Relaxed point defects in CdZn2Sn3N6 (C2)

Each is one defect in a periodic cell, named by the atoms that it adds and removes. Nearby atoms may have rearranged, and its site needn't be the most stable one. Unless it was free, the lattice is the bulk crystal's, which may come from another functional.

Cd in place of one Sn atom (Cd9N48Sn23Zn16, charge -1, atomic moments summing to 0.8 μB), relaxed in r2SCAN+rVV10:
96
Lattice="0 -9.6645 0 10.7693 0 0.0374 4.2505 0 12.9524" pbc="T T T"
N -0.001 -6.026 -0.001
Sn 3.791 -4.818 0.531
Sn 3.794 -0.009 0.528
Sn 9.173 -7.25 0.566
Sn 9.176 -2.407 0.563
N 2.105 -8.575 0.974
N 7.48 -6.154 0.989
N 2.092 -3.738 0.97
N 7.486 -1.315 1.012
Zn 5.876 -7.26 1.602
Zn 5.888 -2.415 1.636
Zn 11.278 -9.663 1.652
Zn 11.277 -4.84 1.654
N 4.408 -5.936 2.138
N 4.374 -1.145 2.143
N 9.8 -8.364 2.181
N 9.793 -3.531 2.167
Cd 2.687 -7.261 2.706
Cd 2.641 -2.424 2.705
Cd 8.031 -9.625 2.758
Cd 8.041 -4.862 2.751
N 6.249 -8.386 3.175
N 11.75 -5.939 3.306
N 6.315 -3.514 3.302
N 11.693 -1.102 3.32
Sn 4.813 -9.661 3.821
Sn 4.813 -4.834 3.834
Sn 10.201 -7.216 3.863
Sn 10.189 -2.416 3.855
N 3.198 -8.545 4.466
N 8.699 -6.025 4.479
N 3.2 -3.685 4.459
N 8.591 -1.28 4.488
Cd 6.95 -7.28 4.94
Sn 12.318 -4.836 4.946
Sn 6.931 -2.419 4.938
Sn 12.312 -0.01 4.955
N 5.332 -1.2 5.439
N 10.722 -8.456 5.458
N 5.198 -5.98 5.488
N 10.747 -3.591 5.467
Zn 3.735 -7.253 5.95
Zn 3.751 -2.41 5.948
Zn 9.13 -9.658 5.989
Zn 9.147 -4.825 5.972
N 12.867 -6.095 6.514
N 7.512 -3.671 6.496
N 2.132 -1.259 6.478
N 7.554 -8.616 6.614
Zn 5.905 -9.653 7.008
Zn 11.257 -7.254 7.029
Zn 5.898 -4.853 6.99
Zn 11.291 -2.413 7.035
N 4.295 -8.454 7.527
N 4.297 -3.619 7.521
N 9.688 -6.029 7.554
N 9.705 -1.219 7.557
Sn 8.09 -7.268 8.032
Sn 2.701 -4.843 8.024
Sn 8.086 -2.418 8.049
Sn 2.702 -0.005 8.032
N 11.813 -8.534 8.527
N 6.438 -6.112 8.506
N 11.821 -3.7 8.527
N 6.421 -1.299 8.516
Sn 4.832 -7.245 9.121
Sn 10.207 -4.828 9.149
Sn 4.818 -2.423 9.133
Sn 10.196 -9.655 9.155
N 8.716 -8.332 9.703
N 3.323 -5.935 9.659
N 8.707 -3.513 9.683
N 3.319 -1.102 9.666
Cd 6.985 -9.653 10.241
Cd 12.36 -7.247 10.279
Cd 6.979 -4.83 10.252
Cd 12.36 -2.416 10.278
N 5.232 -8.361 10.81
N 10.621 -5.938 10.835
N 5.222 -3.542 10.816
N 10.621 -1.116 10.833
Zn 3.747 -9.663 11.337
Zn 3.74 -4.842 11.342
Zn 9.13 -7.24 11.353
Zn 9.131 -2.415 11.352
N 12.92 -8.57 12.005
N 7.534 -6.145 11.983
N 12.926 -3.731 12.006
N 7.53 -1.322 11.968
Sn 5.848 -7.245 12.431
Sn 5.842 -2.412 12.424
Sn 11.228 -9.663 12.456
Sn 11.233 -4.821 12.454
N 9.623 -8.443 12.933
N 4.253 -1.182 12.947
N 9.638 -3.594 12.964

Zn in place of one N atom (Cd8N47Sn24Zn17, charge +1), relaxed in r2SCAN+rVV10:
96
Lattice="0 -9.6645 0 10.7693 0 0.0374 4.2505 0 12.9524" pbc="T T T"
N 5.387 -8.428 0.034
N 5.39 -3.618 0.039
N 0.007 -1.174 0.015
N 10.771 -6.01 0.052
Sn 3.78 -9.649 0.499
Sn 3.782 -4.83 0.537
Sn 9.185 -2.41 0.548
Sn 9.179 -7.229 0.574
N 2.113 -8.55 1.003
N 7.496 -6.134 1.04
N 2.096 -3.737 0.986
N 7.496 -1.316 1.01
Zn 11.284 -9.647 1.642
Zn 5.899 -7.22 1.609
Zn 5.912 -2.416 1.597
Zn 11.277 -4.832 1.652
N 4.39 -1.139 2.106
N 9.811 -8.344 2.188
N 4.406 -5.94 2.171
N 9.798 -3.517 2.178
Cd 8.092 -9.657 2.713
Cd 2.665 -7.238 2.709
Cd 8.054 -4.796 2.741
Cd 2.633 -2.406 2.691
N 6.355 -8.319 3.279
N 11.725 -5.93 3.34
N 6.323 -3.439 3.328
N 11.7 -1.077 3.318
Sn 4.891 -0.004 3.698
Sn 4.825 -4.76 3.798
Sn 10.184 -2.386 3.847
Sn 10.205 -7.227 3.863
N 8.596 -6.096 4.487
N 3.201 -3.678 4.455
N 8.591 -1.242 4.508
N 3.304 -8.596 4.613
Sn 6.948 -7.226 4.917
Sn 12.276 -4.771 4.948
Sn 6.96 -2.402 4.974
Sn 12.284 -0.035 4.978
N 5.361 -5.977 5.417
N 10.66 -3.609 5.448
N 10.747 -8.423 5.473
N 5.322 -1.093 5.476
Zn 3.644 -6.883 5.706
Zn 9.204 -9.656 5.989
Zn 9.12 -4.838 5.99
Zn 3.689 -2.45 5.975
Zn 4.192 -9.226 6.411
N 7.597 -8.432 6.487
N 12.853 -6.03 6.519
N 7.503 -3.668 6.513
N 12.781 -1.364 6.493
Zn 5.883 -4.8 7.038
Zn 11.271 -7.243 7.056
Zn 11.182 -2.467 7.05
Zn 6.436 -0.17 7.081
N 4.288 -3.594 7.53
N 9.711 -6.013 7.558
N 9.642 -1.201 7.582
Sn 8.1 -7.182 8.092
Sn 2.699 -4.819 8.074
Sn 8.121 -2.505 8.12
Sn 13.3 -0.128 8.153
N 6.451 -6.051 8.509
N 11.8 -3.696 8.544
N 11.743 -8.535 8.567
N 6.468 -1.349 8.585
Sn 4.836 -7.301 8.991
Sn 10.134 -9.658 9.203
Sn 10.232 -4.86 9.198
Sn 4.787 -2.411 9.158
N 8.657 -8.325 9.707
N 3.362 -5.946 9.652
N 8.729 -3.562 9.747
N 3.271 -1.129 9.743
Cd 6.937 -9.632 10.306
Cd 12.405 -7.245 10.296
Cd 6.948 -4.839 10.296
Cd 12.3 -2.447 10.333
N 5.199 -8.331 10.79
N 5.217 -3.527 10.824
N 10.637 -5.979 10.868
N 10.591 -1.108 10.866
Zn 3.756 -4.856 11.344
Zn 3.752 -9.638 11.372
Zn 9.128 -7.243 11.381
Zn 9.128 -2.431 11.396
N 12.921 -8.556 12.033
N 7.533 -6.16 12.002
N 12.93 -3.756 12.018
N 7.529 -1.329 11.98
Sn 5.828 -7.24 12.419
Sn 5.835 -2.411 12.44
Sn 11.236 -9.648 12.467
Sn 11.238 -4.838 12.473

Zn in place of one N atom (Cd8N47Sn24Zn17, charge +3), loosely relaxed in r2SCAN+rVV10:
96
Lattice="0 -9.6645 0 10.7693 0 0.0374 4.2505 0 12.9524" pbc="T T T"
N 5.384 -8.429 0.02
N 10.766 -6.021 0.05
N 5.383 -3.613 0.03
N 0.018 -1.199 0.042
Sn 3.781 -9.657 0.479
Sn 3.782 -4.831 0.527
Sn 9.17 -7.239 0.577
Sn 9.184 -2.42 0.568
N 2.112 -8.566 0.998
N 7.491 -6.138 1.027
N 2.098 -3.746 0.989
N 7.494 -1.325 1.015
Zn 5.895 -7.219 1.595
Zn 5.905 -2.424 1.592
Zn 11.286 -9.656 1.655
Zn 11.279 -4.835 1.653
N 4.387 -1.141 2.089
N 9.817 -8.349 2.188
N 4.401 -5.945 2.162
N 9.8 -3.53 2.193
Cd 2.657 -7.23 2.688
Cd 8.048 -4.806 2.729
Cd 2.638 -2.408 2.688
Cd 8.102 -0.001 2.713
N 6.372 -8.312 3.262
N 11.724 -5.932 3.342
N 6.315 -3.457 3.312
N 11.706 -1.086 3.341
Sn 4.911 -9.661 3.659
Sn 4.816 -4.769 3.791
Sn 10.195 -7.218 3.857
Sn 10.184 -2.393 3.854
N 8.602 -6.075 4.492
N 3.199 -3.674 4.461
N 8.589 -1.252 4.511
N 3.312 -8.599 4.59
Sn 6.951 -7.216 4.903
Sn 12.284 -4.781 4.946
Sn 12.269 -9.656 4.961
Sn 6.969 -2.432 4.951
N 5.352 -5.988 5.41
N 5.339 -1.113 5.43
N 10.732 -8.407 5.479
N 10.717 -3.561 5.484
Zn 3.649 -6.92 5.689
Zn 9.197 -9.654 5.981
Zn 9.141 -4.808 5.986
Zn 3.719 -2.489 5.976
Zn 4.094 -9.41 6.316
N 7.583 -8.436 6.468
N 12.865 -6.047 6.516
N 7.5 -3.676 6.515
N 2.208 -1.157 6.532
Zn 5.877 -4.813 7.019
Zn 6.411 -0.175 7.019
Zn 11.255 -7.218 7.051
Zn 11.262 -2.399 7.069
N 4.296 -3.609 7.539
N 9.685 -6 7.556
N 9.681 -1.187 7.569
Sn 8.097 -7.208 8.072
Sn 2.69 -4.816 8.055
Sn 8.137 -2.481 8.09
Sn 13.321 -9.66 8.337
N 6.369 -6.149 8.473
N 11.814 -3.677 8.537
N 6.467 -1.332 8.545
N 11.714 -8.471 8.594
Sn 10.125 -9.654 9.209
Sn 4.782 -7.266 9.153
Sn 10.227 -4.835 9.183
Sn 4.816 -2.424 9.154
N 8.648 -8.321 9.702
N 3.3 -5.943 9.661
N 8.703 -3.557 9.722
N 3.317 -1.14 9.777
Cd 6.95 -9.656 10.289
Cd 6.951 -4.856 10.264
Cd 12.313 -2.449 10.341
Cd 12.339 -7.216 10.364
N 5.199 -8.377 10.824
N 5.225 -3.546 10.816
N 10.602 -5.94 10.864
N 10.597 -1.114 10.858
Zn 9.12 -7.237 11.377
Zn 3.752 -4.844 11.367
Zn 9.124 -2.436 11.382
Zn 14.517 -0.011 11.47
N 12.923 -8.572 12.032
N 7.522 -6.157 11.984
N 12.931 -3.754 12.025
N 7.523 -1.337 11.965
Sn 5.835 -7.238 12.442
Sn 5.841 -2.428 12.439
Sn 11.231 -9.66 12.474
Sn 11.232 -4.827 12.477

Zn in place of one N atom (Cd8N47Sn24Zn17, charge -1), loosely relaxed in r2SCAN+rVV10:
96
Lattice="0 -9.6645 0 10.7693 0 0.0374 4.2505 0 12.9524" pbc="T T T"
N 10.76 -6.024 0.046
N 0.01 -1.187 0.013
Sn 3.764 -4.773 0.521
Sn 9.221 -2.481 0.517
Sn 9.148 -7.237 0.583
Sn 3.797 -0.025 0.573
N 7.507 -6.014 0.897
N 2.138 -8.56 0.99
N 2.067 -3.732 0.994
N 7.512 -1.423 0.978
Zn 5.779 -6.959 1.096
Zn 0.591 -0.017 1.607
Zn 11.278 -4.871 1.668
Zn 5.872 -2.416 1.663
N 4.402 -5.944 2.125
N 9.948 -8.303 2.161
N 9.782 -3.574 2.176
N 4.361 -1.157 2.198
Cd 8.473 -0.217 2.615
Zn 6.56 -8.386 2.724
Cd 2.661 -7.267 2.742
Cd 2.629 -2.431 2.743
Cd 8.016 -4.863 2.755
N 6.304 -3.527 3.318
N 11.648 -1.124 3.343
N 11.71 -5.934 3.355
Sn 4.766 -9.658 3.947
Sn 10.176 -7.216 3.899
Sn 4.816 -4.849 3.851
Sn 10.192 -2.49 3.883
N 3.107 -8.546 4.522
N 8.593 -6.071 4.546
N 3.196 -3.729 4.474
N 8.586 -1.321 4.514
Sn 6.92 -7.296 4.962
Sn 12.319 -4.861 4.995
Sn 6.892 -2.427 4.956
Sn 12.241 -0.023 4.988
N 10.659 -8.454 5.493
N 5.318 -6.029 5.479
N 10.731 -3.631 5.505
N 5.274 -1.275 5.521
Zn 3.727 -7.252 5.974
Zn 9.116 -4.806 6.018
Zn 3.699 -2.46 5.99
Zn 9.096 -0.007 6.009
N 7.496 -3.665 6.517
N 12.87 -1.268 6.535
N 7.497 -8.525 6.55
N 12.879 -6.107 6.553
Zn 11.257 -7.257 7.05
Zn 5.878 -4.82 7.031
Zn 5.881 -0.021 7.035
Zn 11.264 -2.413 7.061
N 4.303 -8.451 7.536
N 9.678 -6.03 7.556
N 4.28 -3.635 7.563
N 9.682 -1.202 7.57
Sn 2.702 -9.659 8.031
Sn 8.081 -7.248 8.053
Sn 2.692 -4.856 8.066
Sn 8.073 -2.407 8.065
N 11.812 -8.529 8.541
N 6.424 -6.11 8.513
N 11.815 -3.697 8.537
N 6.424 -1.279 8.541
Sn 4.827 -7.257 9.14
Sn 10.199 -4.815 9.139
Sn 4.813 -2.407 9.143
Sn 10.207 -9.657 9.174
N 8.695 -8.35 9.671
N 3.316 -5.962 9.683
N 8.703 -3.504 9.69
N 3.336 -1.067 9.672
Cd 12.362 -2.355 10.239
Cd 6.979 -9.655 10.283
Cd 12.345 -7.255 10.308
Cd 6.975 -4.822 10.251
N 5.236 -8.357 10.834
N 10.603 -5.924 10.823
N 5.237 -3.529 10.818
N 10.622 -1.102 10.862
Zn 9.087 -7.22 11.276
Zn 3.784 -4.867 11.33
Zn 9.121 -2.388 11.349
Zn 3.746 -9.653 11.358
N 12.982 -3.712 11.904
N 12.915 -8.572 12.036
N 7.529 -6.132 11.993
N 7.533 -1.319 11.996
Sn 11.251 -4.705 12.355
Sn 5.849 -2.408 12.43
Sn 5.844 -7.241 12.454
Sn 11.238 -0.005 12.512
N 9.571 -8.461 12.833
N 9.625 -3.567 12.965

Zn in place of one N atom (Cd8N47Sn24Zn17, charge +2, atomic moments summing to 0.7 μB), loosely relaxed in r2SCAN+rVV10:
96
Lattice="0 -9.6645 0 10.7693 0 0.0374 4.2505 0 12.9524" pbc="T T T"
N 5.386 -8.429 0.028
N 5.388 -3.618 0.033
N 0.011 -1.183 0.026
N 10.77 -6.012 0.057
Sn 3.78 -9.653 0.488
Sn 3.782 -4.831 0.533
Sn 9.177 -7.233 0.576
Sn 9.185 -2.412 0.558
N 2.114 -8.558 1.005
N 7.493 -6.137 1.033
N 2.097 -3.741 0.987
N 7.494 -1.32 1.012
Zn 11.284 -9.651 1.649
Zn 5.896 -7.219 1.602
Zn 5.91 -2.423 1.593
Zn 11.277 -4.83 1.656
N 4.387 -1.146 2.092
N 9.813 -8.346 2.19
N 4.403 -5.941 2.168
N 9.797 -3.521 2.187
Cd 8.094 -9.66 2.711
Cd 2.659 -7.231 2.698
Cd 8.051 -4.804 2.736
Cd 2.632 -2.408 2.69
N 6.359 -8.316 3.271
N 11.723 -5.929 3.344
N 6.32 -3.45 3.32
N 11.7 -1.081 3.329
Sn 4.899 -0.006 3.672
Sn 4.819 -4.763 3.797
Sn 10.198 -7.222 3.863
Sn 10.183 -2.389 3.853
N 8.594 -6.088 4.492
N 3.199 -3.674 4.46
N 8.587 -1.246 4.51
N 3.306 -8.603 4.593
Sn 6.944 -7.223 4.913
Sn 12.277 -4.771 4.949
Sn 6.962 -2.418 4.964
Sn 12.275 -0.02 4.974
N 5.349 -5.986 5.414
N 5.329 -1.105 5.449
N 10.738 -8.417 5.476
N 10.681 -3.587 5.468
Zn 3.632 -6.898 5.68
Zn 9.198 -9.655 5.988
Zn 9.127 -4.825 5.99
Zn 3.703 -2.455 5.975
Zn 4.167 -9.285 6.351
N 7.582 -8.437 6.482
N 12.856 -6.035 6.517
N 7.5 -3.673 6.514
N 12.85 -1.287 6.525
Zn 5.877 -4.807 7.029
Zn 11.263 -7.23 7.052
Zn 11.224 -2.441 7.064
Zn 6.426 -0.186 7.056
N 4.292 -3.598 7.532
N 9.698 -6.009 7.558
N 9.661 -1.197 7.576
Sn 8.093 -7.192 8.084
Sn 2.699 -4.818 8.068
Sn 8.131 -2.497 8.107
Sn 13.321 -0.073 8.215
N 6.414 -6.088 8.499
N 11.809 -3.692 8.545
N 11.743 -8.506 8.573
N 6.471 -1.345 8.573
Sn 4.807 -7.282 9.073
Sn 10.141 -9.656 9.201
Sn 10.232 -4.852 9.192
Sn 4.801 -2.418 9.157
N 8.66 -8.324 9.701
N 3.333 -5.935 9.666
N 8.719 -3.562 9.736
N 3.297 -1.125 9.753
Cd 6.944 -9.638 10.298
Cd 12.381 -7.234 10.323
Cd 6.951 -4.846 10.285
Cd 12.312 -2.445 10.334
N 5.203 -8.347 10.817
N 5.222 -3.534 10.822
N 10.625 -5.967 10.865
N 10.596 -1.112 10.859
Zn 3.749 -9.65 11.399
Zn 9.126 -7.243 11.378
Zn 3.755 -4.847 11.362
Zn 9.129 -2.433 11.389
N 12.92 -8.562 12.034
N 7.531 -6.16 11.996
N 12.93 -3.752 12.023
N 7.528 -1.333 11.97
Sn 5.833 -7.237 12.437
Sn 5.838 -2.416 12.44
Sn 11.233 -9.654 12.468
Sn 11.237 -4.835 12.472

Zn in place of one Sn atom (Cd8N48Sn23Zn17, charge -1, atomic moments summing to 0.8 μB), relaxed in r2SCAN+rVV10:
96
Lattice="0 -9.6645 0 10.7693 0 0.0374 4.2505 0 12.9524" pbc="T T T"
N 5.384 -3.595 0.019
N 10.767 -1.189 0.039
Sn 3.796 -9.661 0.543
Sn 3.793 -4.827 0.544
Sn 9.176 -7.249 0.563
Sn 9.164 -2.407 0.572
N 2.097 -8.572 0.98
N 7.485 -6.155 0.994
N 2.097 -3.735 0.991
N 7.48 -1.303 1.022
Zn 5.884 -2.412 1.648
Zn 5.904 -7.269 1.658
Zn 11.267 -4.836 1.662
Zn 11.272 -0.002 1.658
N 4.402 -5.959 2.148
N 9.792 -8.366 2.182
N 9.773 -3.539 2.177
N 4.403 -1.101 2.171
Cd 2.648 -7.25 2.717
Cd 2.684 -2.42 2.728
Cd 8.009 -9.602 2.767
Cd 8.036 -4.888 2.783
N 6.306 -8.284 3.329
N 11.69 -5.944 3.324
N 6.309 -3.527 3.3
N 11.704 -1.111 3.321
Sn 4.844 -9.608 3.85
Sn 10.136 -7.223 3.883
Sn 4.849 -4.889 3.856
Sn 10.187 -2.413 3.855
N 3.195 -8.529 4.472
N 8.547 -6.136 4.518
N 3.225 -3.728 4.463
N 8.58 -1.279 4.476
Zn 6.948 -7.277 4.938
Sn 12.316 -4.844 4.948
Sn 6.921 -2.423 4.93
Sn 12.312 -0.004 4.953
N 5.347 -6.087 5.45
N 5.328 -1.2 5.439
N 10.712 -8.46 5.46
N 10.723 -3.613 5.459
Zn 3.784 -7.244 5.948
Zn 9.108 -4.862 5.939
Zn 3.754 -2.42 5.939
Zn 9.085 -9.635 5.966
N 7.494 -8.512 6.465
N 2.125 -6.098 6.473
N 7.513 -3.669 6.488
N 2.129 -1.265 6.47
Zn 5.921 -9.631 6.986
Zn 11.272 -7.254 7.022
Zn 5.918 -4.881 6.963
Zn 11.275 -2.413 7.021
N 4.3 -8.455 7.532
N 9.692 -6.031 7.536
N 4.318 -3.632 7.508
N 9.689 -1.198 7.534
Sn 8.076 -7.268 7.974
Sn 2.709 -4.838 8.022
Sn 8.09 -2.418 8.039
Sn 2.71 -0.01 8.026
N 11.821 -8.535 8.522
N 6.442 -6.111 8.507
N 11.82 -3.697 8.516
N 6.434 -1.282 8.502
Sn 10.196 -9.649 9.142
Sn 4.835 -7.243 9.123
Sn 10.207 -4.834 9.137
Sn 4.835 -2.422 9.119
N 8.705 -8.323 9.663
N 3.327 -5.928 9.661
N 8.714 -3.509 9.677
N 3.328 -1.111 9.659
Cd 6.99 -9.651 10.246
Cd 12.364 -7.245 10.274
Cd 6.987 -4.832 10.25
Cd 12.358 -2.414 10.273
N 5.232 -8.362 10.813
N 10.62 -5.938 10.831
N 5.234 -3.533 10.813
N 10.616 -1.107 10.827
Zn 9.128 -7.246 11.343
Zn 3.742 -4.83 11.341
Zn 3.75 -0.007 11.335
Zn 9.13 -2.413 11.354
N 12.925 -8.571 12.001
N 7.536 -6.146 11.987
N 12.918 -3.726 12.007
N 7.534 -1.316 11.983
Sn 5.847 -7.243 12.432
Sn 5.846 -2.413 12.434
Sn 11.228 -9.658 12.454
Sn 11.23 -4.825 12.456
N 9.632 -8.43 12.957
N 4.25 -6.018 12.951

Sn in place of one N atom (Cd8N47Sn25Zn16, charge +1), loosely relaxed in r2SCAN+rVV10:
96
Lattice="0 -9.6645 0 10.7693 0 0.0374 4.2505 0 12.9524" pbc="T T T"
N 5.378 -8.431 0.04
N 5.38 -3.608 0.027
N 10.758 -1.171 0.048
N 10.766 -6.007 0.069
Sn 3.792 -9.661 0.542
Sn 3.781 -4.819 0.532
Sn 9.176 -7.25 0.555
Sn 9.161 -2.387 0.572
N 2.101 -8.583 1.008
N 7.477 -6.183 1.013
N 2.095 -3.731 0.99
N 7.484 -1.281 1.015
Zn 5.883 -7.255 1.643
Zn 5.9 -2.385 1.584
Zn 11.266 -9.663 1.652
Zn 11.274 -4.821 1.657
N 9.797 -8.356 2.181
N 4.393 -5.946 2.15
N 9.798 -3.516 2.173
N 4.408 -1.116 2.162
Cd 8.055 -9.644 2.741
Cd 2.64 -7.238 2.666
Cd 8.109 -4.88 2.702
Cd 2.653 -2.396 2.69
N 6.393 -3.52 3.2
N 6.316 -8.34 3.325
N 11.708 -5.926 3.335
N 11.708 -1.092 3.315
Sn 4.846 -4.733 3.741
Sn 10.202 -2.393 3.84
Sn 4.863 -0.028 3.839
Sn 10.208 -7.251 3.865
N 3.211 -3.688 4.445
N 3.218 -8.551 4.473
N 8.596 -6.126 4.489
N 8.608 -1.269 4.494
Sn 6.936 -7.248 4.95
Sn 12.276 -4.764 4.935
Sn 7.022 -2.527 4.867
Sn 12.321 -0.051 4.973
Zn 3.57 -6.815 5.412
N 5.361 -5.93 5.371
N 10.657 -3.624 5.445
N 5.408 -1.329 5.378
N 10.772 -8.449 5.458
Zn 9.134 -4.877 5.991
Zn 3.741 -2.437 5.966
Zn 9.245 -0.014 5.982
N 7.674 -8.472 6.483
N 12.867 -6.055 6.502
N 7.525 -3.712 6.49
N 12.794 -1.396 6.478
Zn 6.466 -0.345 6.812
Sn 4.482 -8.528 7.041
Zn 11.259 -7.273 7.048
Zn 5.882 -4.809 7.032
Zn 11.187 -2.471 7.037
N 4.291 -3.616 7.533
N 9.701 -6.043 7.569
N 9.642 -1.224 7.574
Sn 8.077 -7.213 8.101
Sn 2.689 -4.814 8.056
Sn 8.107 -2.513 8.083
Sn 13.253 -0.172 8.129
N 11.787 -3.706 8.528
N 6.45 -1.324 8.519
N 11.693 -8.566 8.563
N 6.474 -6.006 8.56
Sn 4.797 -2.421 9.146
Sn 10.218 -4.863 9.189
Sn 10.095 -0.014 9.203
Sn 4.813 -7.084 9.269
N 8.628 -8.34 9.728
N 8.742 -3.527 9.732
N 3.262 -1.168 9.727
N 3.259 -5.822 9.756
Cd 6.908 -9.653 10.282
Cd 12.362 -7.263 10.263
Cd 6.997 -4.786 10.336
Cd 12.29 -2.469 10.331
N 5.231 -3.51 10.835
N 5.201 -8.331 10.87
N 10.613 -5.977 10.865
N 10.59 -1.111 10.865
Zn 3.725 -0.001 11.345
Zn 9.116 -7.257 11.389
Zn 9.123 -2.411 11.396
Zn 14.504 -4.776 11.453
N 12.917 -8.56 12
N 7.529 -6.161 12.012
N 7.523 -1.311 11.992
N 12.893 -3.733 12.061
Sn 11.228 -9.638 12.458
Sn 5.841 -7.236 12.482
Sn 11.219 -4.85 12.48
Sn 5.833 -2.393 12.453

Sn in place of one N atom (Cd8N47Sn25Zn16, charge +3), loosely relaxed in r2SCAN+rVV10:
96
Lattice="0 -9.6645 0 10.7693 0 0.0374 4.2505 0 12.9524" pbc="T T T"
N 5.386 -3.686 0.057
Sn 9.16 -7.333 0.515
Sn 3.778 -4.899 0.549
Sn 9.156 -2.482 0.462
Sn 3.786 -0.063 0.539
N 2.108 -8.622 0.976
N 7.472 -6.245 1.023
N 2.076 -3.816 0.986
N 7.484 -1.412 0.995
Zn 0.532 -0.056 1.526
Zn 5.849 -7.339 1.61
Zn 11.272 -4.942 1.6
Zn 5.891 -2.486 1.624
N 9.784 -8.509 2.09
N 9.758 -3.649 2.08
N 4.41 -1.2 2.145
N 4.374 -6.029 2.169
Cd 2.59 -7.293 2.693
Cd 8.011 -4.88 2.664
Cd 2.705 -2.503 2.681
Cd 8.027 -0.088 2.692
N 6.276 -8.488 3.238
N 11.547 -6.009 3.343
N 6.346 -3.595 3.326
N 11.778 -1.106 3.26
Sn 10.301 -2.441 3.597
Sn 10.007 -7.367 3.779
Sn 4.824 -4.912 3.828
Sn 4.752 -0.052 3.813
N 3.193 -8.536 4.456
N 3.22 -3.77 4.462
N 8.685 -1.405 4.522
Sn 7.046 -7.349 4.759
Sn 12.366 -4.951 4.91
Sn 6.879 -2.422 4.913
Sn 12.308 -0.004 4.921
N 10.703 -8.449 5.432
N 5.477 -6.087 5.408
N 10.819 -3.561 5.399
N 5.316 -1.223 5.439
Sn 9.066 -4.967 5.825
Zn 3.827 -7.294 5.937
Zn 3.771 -2.467 5.941
Zn 9.096 -9.47 6.011
Zn 9.508 -2.266 6.166
N 2.2 -1.218 6.439
N 7.459 -8.487 6.472
N 2.16 -6.157 6.451
N 7.603 -3.52 6.589
Zn 11.308 -7.287 7.012
Zn 5.871 -4.886 7.02
Zn 5.861 -0.013 7
Zn 11.745 -2.542 7.125
N 4.316 -8.458 7.524
N 4.301 -3.663 7.513
N 9.669 -6.061 7.558
N 9.492 -1.132 7.681
Sn 2.718 -9.648 8.042
Sn 2.749 -4.947 8.035
Sn 8.035 -7.31 8.087
Sn 7.927 -2.377 8.363
N 11.801 -8.545 8.496
N 6.427 -6.123 8.513
N 11.85 -3.815 8.551
N 6.281 -1.242 8.571
Sn 4.84 -7.291 9.15
Sn 10.232 -9.648 9.223
Sn 10.197 -4.86 9.199
Sn 4.725 -2.458 9.164
N 8.688 -8.375 9.7
N 3.328 -6.004 9.675
N 3.239 -1.132 9.661
N 8.696 -3.586 9.789
Cd 12.36 -7.291 10.282
Cd 6.934 -4.903 10.311
Cd 12.318 -2.464 10.298
Cd 6.959 -0.007 10.336
N 5.205 -8.412 10.824
N 10.602 -6.017 10.833
N 5.199 -3.587 10.81
N 10.589 -1.17 10.851
Zn 3.735 -4.907 11.341
Zn 3.724 -0.051 11.33
Zn 9.11 -7.294 11.38
Zn 9.139 -2.473 11.448
N 12.89 -8.64 11.974
N 7.524 -6.214 12.001
N 12.889 -3.832 11.963
N 7.526 -1.39 11.994
Sn 5.834 -7.303 12.436
Sn 5.839 -2.487 12.429
Sn 11.211 -4.914 12.459
Sn 11.214 -0.056 12.469
N 4.241 -1.261 12.924
N 9.618 -8.5 12.957
N 14.996 -6.098 12.976

Sn in place of one N atom (Cd8N47Sn25Zn16, charge +5), loosely relaxed in r2SCAN+rVV10:
96
Lattice="0 -9.6645 0 10.7693 0 0.0374 4.2505 0 12.9524" pbc="T T T"
N 0.019 -1.17 0.03
N 10.766 -5.998 0.07
N 5.43 -3.566 0.066
N 5.47 -8.7 0.521
Sn 9.213 -7.257 0.562
Sn 3.804 -4.677 0.591
Sn 9.217 -2.43 0.582
Sn 3.712 -0.289 0.723
N 2.211 -8.537 0.977
N 7.497 -6.165 1.04
N 2.074 -3.737 1.025
N 7.517 -1.339 1.059
Zn 11.297 -9.648 1.664
Zn 11.268 -4.858 1.702
Zn 5.984 -2.462 1.717
Sn 6.146 -7.36 2.067
N 9.791 -8.343 2.207
N 4.479 -6 2.156
N 9.832 -3.52 2.206
N 4.401 -1.312 2.331
Cd 8.217 -0.105 2.741
Cd 2.617 -7.25 2.776
Cd 8.122 -4.772 2.782
Cd 2.517 -2.507 2.826
N 11.685 -1.057 3.347
N 11.712 -5.931 3.364
N 6.34 -3.562 3.365
Sn 10.218 -7.241 3.906
Sn 4.802 -4.801 3.918
Sn 10.217 -2.415 3.901
Sn 4.644 -0.216 4.017
N 3.22 -8.528 4.496
N 8.617 -6.093 4.511
N 3.192 -3.727 4.531
N 8.584 -1.289 4.517
Sn 6.972 -7.184 5.011
Sn 12.305 -4.87 5.032
Sn 6.972 -2.471 4.999
Sn 12.286 0 5.012
N 10.713 -8.441 5.507
N 5.324 -6.065 5.467
N 10.737 -3.606 5.498
N 5.386 -1.256 5.566
Zn 3.742 -7.266 6.03
Zn 9.167 -4.804 6.02
Zn 3.719 -2.459 6.041
Zn 9.156 -0.024 6.003
N 7.497 -8.557 6.436
N 2.144 -6.112 6.525
N 7.542 -3.698 6.548
N 2.164 -1.244 6.488
Zn 11.318 -2.385 7.036
Zn 11.308 -7.26 7.078
Zn 5.92 -4.827 7.06
Zn 5.905 -0.006 7.104
N 4.346 -3.632 7.548
N 4.324 -8.47 7.551
N 9.723 -6.038 7.556
N 9.709 -1.211 7.557
Sn 8.095 -7.255 7.953
Sn 2.749 -4.847 8.06
Sn 8.101 -2.404 8.081
Sn 2.727 -0.014 8.071
N 6.46 -6.144 8.508
N 11.901 -3.641 8.517
N 11.838 -8.541 8.553
N 6.456 -1.278 8.569
Sn 4.841 -7.256 9.138
Sn 10.278 -4.729 9.068
Sn 10.247 -0.018 9.148
Sn 4.837 -2.412 9.152
N 8.669 -8.398 9.583
N 3.354 -5.94 9.691
N 8.743 -3.512 9.703
N 3.334 -1.113 9.701
Cd 6.976 -4.78 10.177
Cd 12.413 -7.258 10.274
Cd 12.382 -2.409 10.314
Cd 6.989 -0.019 10.329
Zn 9.145 -6.918 10.663
N 5.236 -8.384 10.821
N 10.707 -5.855 10.782
N 5.241 -3.567 10.824
N 10.596 -1.094 10.876
Zn 3.743 -4.84 11.337
Zn 3.75 -0.019 11.35
Zn 9.158 -2.431 11.356
N 12.922 -8.561 12.029
N 7.538 -6.109 12.032
N 12.933 -3.754 12.048
N 7.549 -1.391 12.028
Sn 5.76 -7.259 12.422
Sn 5.808 -2.441 12.429
Sn 11.236 -4.806 12.461
Sn 11.298 -0.054 12.475
Zn 8.564 -7.382 12.922
